Relaxed structures: Fm-3m GeTe(100) on P63/mmc WSe2(0001)

5 cells of GeTe(100) on 9 of WSe2(0001), with [001] along [1-100]; the film is strained by −0.1% and −3.9% in the plane and +0.1% along its normal. The learned potential PET-MAD placed the film on the substrate, for up to three pairs of terminations. DFT then relaxed up to 6 Å on each side of the interface, with the rest of the substrate held and the rest of the film rigid, and the same atoms of each slab alone.

The interface (40 Ge, 72 Se, 40 Te and 36 W atoms), relaxed in r2SCAN+rVV10:
188
Lattice="0 5.7146 0 -14.8469 -2.8573 0 0 0 60.48" pbc="T T F"
Se -13.191 -1.912 6.529
Se -14.841 0.946 6.529
Se -11.541 0.946 6.529
Se -8.242 0.946 6.529
Se -4.942 0.946 6.529
Se -1.643 0.946 6.529
Se -9.892 3.803 6.529
Se -6.592 3.803 6.529
Se -3.293 3.803 6.529
W -14.843 -0.959 8.193
W -11.544 -0.959 8.193
W -8.245 -0.959 8.193
W -13.194 1.898 8.193
W -9.894 1.898 8.193
W -6.595 1.898 8.193
W -3.296 1.898 8.193
W -4.945 4.755 8.193
W -1.646 4.755 8.193
Se -13.193 -1.912 9.853
Se -14.843 0.945 9.853
Se -11.544 0.945 9.853
Se -8.245 0.945 9.853
Se -4.945 0.945 9.853
Se -1.646 0.945 9.853
Se -9.894 3.803 9.853
Se -6.595 3.802 9.853
Se -3.296 3.803 9.853
Se -11.548 -0.952 13.169
Se -8.248 -0.952 13.169
Se -4.949 -0.952 13.169
Se -13.197 1.905 13.169
Se -9.898 1.905 13.169
Se -6.599 1.905 13.169
Se -3.299 1.905 13.169
Se 0 1.905 13.169
Se -1.65 4.762 13.169
W -13.197 -1.905 14.836
W -9.898 -1.905 14.836
W -11.548 0.952 14.836
W -8.248 0.952 14.836
W -4.949 0.952 14.836
W -1.65 0.952 14.836
W -6.599 3.81 14.836
W -3.299 3.81 14.836
W 0 3.81 14.836
Se -11.548 -0.952 16.502
Se -8.248 -0.952 16.502
Se -4.949 -0.952 16.502
Se -13.197 1.905 16.502
Se -9.898 1.905 16.502
Se -6.599 1.905 16.502
Se -3.299 1.905 16.502
Se 0 1.905 16.502
Se -1.65 4.762 16.502
Se -13.197 -1.905 19.711
Se -9.898 -1.905 19.711
Se -11.548 0.952 19.711
Se -8.248 0.952 19.711
Se -4.949 0.952 19.711
Se -1.65 0.952 19.711
Se -6.599 3.81 19.711
Se -3.299 3.81 19.711
Se 0 3.81 19.711
W -11.548 -0.952 21.377
W -8.248 -0.952 21.377
W -4.949 -0.952 21.377
W -13.197 1.905 21.377
W -9.898 1.905 21.377
W -6.599 1.905 21.377
W -3.299 1.905 21.377
W 0 1.905 21.377
W -1.65 4.762 21.377
Se -13.197 -1.905 23.043
Se -9.898 -1.905 23.043
Se -11.548 0.952 23.043
Se -8.248 0.952 23.043
Se -4.949 0.952 23.043
Se -1.65 0.952 23.043
Se -6.599 3.81 23.043
Se -3.299 3.81 23.043
Se 0 3.81 23.043
Se -11.566 -0.992 26.333
Se -8.266 -0.988 26.334
Se -13.213 1.863 26.333
Se -9.914 1.869 26.334
Se -6.614 1.865 26.333
Se -3.316 1.868 26.332
Se -0.016 1.868 26.332
Se -4.967 4.721 26.333
Se -1.666 4.727 26.334
W -13.216 -1.947 27.999
W -11.561 0.911 28
W -8.263 0.917 28
W -4.964 0.91 27.999
W -1.666 0.919 27.999
W -9.916 3.774 28
W -6.619 3.768 28
W -3.315 3.771 28
W -0.017 3.771 28
Se -11.57 -0.998 29.667
Se -8.267 -0.985 29.667
Se -13.211 1.856 29.663
Se -9.913 1.873 29.668
Se -6.609 1.86 29.667
Se -3.318 1.866 29.669
Se -0.015 1.866 29.669
Se -4.968 4.714 29.662
Se -1.667 4.733 29.665
Te -13.542 -2.582 33.1
Te -10.565 0.253 33.09
Te -4.628 0.257 33.101
Te -7.604 3.101 33.088
Te -1.662 3.114 33.083
Ge -13.759 0.213 33.22
Ge -7.817 0.209 33.229
Ge -1.879 0.208 33.231
Ge -10.792 3.07 33.228
Ge -4.855 3.078 33.224
Ge -13.694 -2.621 35.915
Ge -10.726 0.232 35.908
Ge -4.787 0.237 35.915
Ge -7.756 3.089 35.907
Ge -1.818 3.092 35.904
Te -7.598 0.248 36.016
Te -13.537 0.268 36.012
Te -1.659 0.261 36.017
Te -10.566 3.11 36.013
Te -4.629 3.112 36.013
Te -13.556 -2.605 39.031
Ge -13.556 0.253 39.031
Te -10.587 0.253 39.031
Ge -7.617 0.253 39.031
Te -4.648 0.253 39.031
Ge -1.679 0.253 39.031
Ge -10.587 3.11 39.031
Te -7.617 3.11 39.031
Ge -4.648 3.11 39.031
Te -1.679 3.11 39.031
Ge -13.556 -2.605 42.006
Te -13.556 0.253 42.006
Ge -10.587 0.253 42.006
Te -7.617 0.253 42.006
Ge -4.648 0.253 42.006
Te -1.679 0.253 42.006
Te -10.587 3.11 42.006
Ge -7.617 3.11 42.006
Te -4.648 3.11 42.006
Ge -1.679 3.11 42.006
Te -13.556 -2.605 44.982
Ge -13.556 0.253 44.982
Te -10.587 0.253 44.982
Ge -7.617 0.253 44.982
Te -4.648 0.253 44.982
Ge -1.679 0.253 44.982
Ge -10.587 3.11 44.982
Te -7.617 3.11 44.982
Ge -4.648 3.11 44.982
Te -1.679 3.11 44.982
Ge -13.556 -2.605 47.957
Te -13.556 0.253 47.957
Ge -10.587 0.253 47.957
Te -7.617 0.253 47.957
Ge -4.648 0.253 47.957
Te -1.679 0.253 47.957
Te -10.587 3.11 47.957
Ge -7.617 3.11 47.957
Te -4.648 3.11 47.957
Ge -1.679 3.11 47.957
Te -10.508 0.251 50.948
Te -4.57 0.251 50.948
Te -13.478 3.108 50.948
Te -7.539 3.109 50.948
Te -1.6 3.109 50.948
Ge -13.636 0.26 51.069
Ge -7.697 0.26 51.069
Ge -1.758 0.26 51.069
Ge -10.666 3.117 51.069
Ge -4.728 3.117 51.069
Ge -13.709 -2.59 53.725
Ge -10.74 0.267 53.725
Ge -4.801 0.267 53.725
Ge -7.77 3.124 53.725
Ge -1.831 3.124 53.725
Te -13.451 0.249 53.942
Te -7.512 0.249 53.942
Te -1.573 0.249 53.942
Te -10.481 3.106 53.942
Te -4.543 3.106 53.942

The strained slab of Fm-3m GeTe(100) alone (40 Ge and 40 Te atoms), relaxed in r2SCAN+rVV10:
80
Lattice="0 5.7146 0 -14.8469 -2.8573 0 0 0 34.56" pbc="T T F"
Te -10.529 0.218 6.831
Te -4.59 0.218 6.831
Te -13.499 3.075 6.831
Te -7.56 3.075 6.831
Te -1.621 3.075 6.831
Ge -13.75 0.241 7.047
Ge -7.811 0.241 7.047
Ge -1.873 0.241 7.047
Ge -10.781 3.098 7.047
Ge -4.842 3.098 7.047
Ge -13.678 -2.629 9.707
Ge -10.709 0.228 9.707
Ge -4.77 0.228 9.707
Ge -7.74 3.086 9.707
Ge -1.801 3.086 9.707
Te -13.522 0.219 9.819
Te -7.583 0.219 9.819
Te -1.644 0.219 9.819
Te -10.552 3.076 9.819
Te -4.614 3.076 9.819
Ge -13.603 0.224 12.818
Te -10.633 0.224 12.818
Ge -7.664 0.224 12.818
Te -4.695 0.224 12.818
Ge -1.725 0.224 12.818
Te -13.603 3.082 12.818
Ge -10.633 3.082 12.818
Te -7.664 3.082 12.818
Ge -4.695 3.082 12.818
Te -1.725 3.082 12.818
Te -13.603 0.224 15.793
Ge -10.633 0.224 15.793
Te -7.664 0.224 15.793
Ge -4.695 0.224 15.793
Te -1.725 0.224 15.793
Ge -13.603 3.082 15.793
Te -10.633 3.082 15.793
Ge -7.664 3.082 15.793
Te -4.695 3.082 15.793
Ge -1.725 3.082 15.793
Ge -13.603 0.224 18.768
Te -10.633 0.224 18.768
Ge -7.664 0.224 18.768
Te -4.695 0.224 18.768
Ge -1.725 0.224 18.768
Te -13.603 3.082 18.768
Ge -10.633 3.082 18.768
Te -7.664 3.082 18.768
Ge -4.695 3.082 18.768
Te -1.725 3.082 18.768
Te -13.603 0.224 21.744
Ge -10.633 0.224 21.744
Te -7.664 0.224 21.744
Ge -4.695 0.224 21.744
Te -1.725 0.224 21.744
Ge -13.603 3.082 21.744
Te -10.633 3.082 21.744
Ge -7.664 3.082 21.744
Te -4.695 3.082 21.744
Ge -1.725 3.082 21.744
Te -10.555 0.223 24.735
Te -4.616 0.223 24.735
Te -13.524 3.08 24.735
Te -7.586 3.08 24.735
Te -1.647 3.08 24.735
Ge -13.682 0.232 24.856
Ge -7.744 0.231 24.856
Ge -1.805 0.232 24.856
Ge -10.713 3.089 24.856
Ge -4.774 3.089 24.856
Ge -13.755 -2.618 27.512
Ge -10.786 0.239 27.512
Ge -4.847 0.239 27.512
Ge -7.817 3.096 27.512
Ge -1.878 3.096 27.512
Te -13.497 0.221 27.729
Te -7.559 0.221 27.729
Te -1.62 0.221 27.729
Te -10.528 3.078 27.729
Te -4.589 3.078 27.729
